Relaxed surfaces of LiGeTe2 (P2/m)

Miller indices refer to the conventional cell with roughly a = 7.2 Å, b = 4.1 Å, c = 7.0 Å, beta = 91.0°. A slab's termination, or an adsorbate's site, needn't be the most stable one. Unless it was free, the lattice is the bulk crystal's, which may come from another functional.

A (10-1) slab (6 Ge, 6 Li and 12 Te atoms), relaxed in r2SCAN+rVV10 with the first 11 atoms held:
24
Lattice="4.0945 0 0 0 10.1077 0 0 0 30.0753" pbc="T T F"
Te 2.047 9.521 12.165
Li 2.047 2.414 12.52
Te 2.047 5.415 12.875
Ge 0 5.82 14.494
Te 0 1.696 14.59
Li 2.047 9.882 15.215
Te 0 7.961 15.84
Ge 0 3.837 15.936
Te 2.047 4.242 17.555
Li 2.047 7.243 17.91
Te 2.047 0.136 18.265
Te 2.047 0.787 7.349
Li 2.047 8.16 7.801
Ge 0 1.059 9.036
Te 0 7.012 9.132
Li 2.047 5.09 10.005
Te 0 3.158 10.445
Ge 0 9.198 10.537
Ge 0 0.567 19.9
Te 0 6.556 19.962
Li 2.047 4.662 20.576
Te 0 2.771 21.117
Ge 0 8.698 21.367
Te 2.047 8.961 22.979
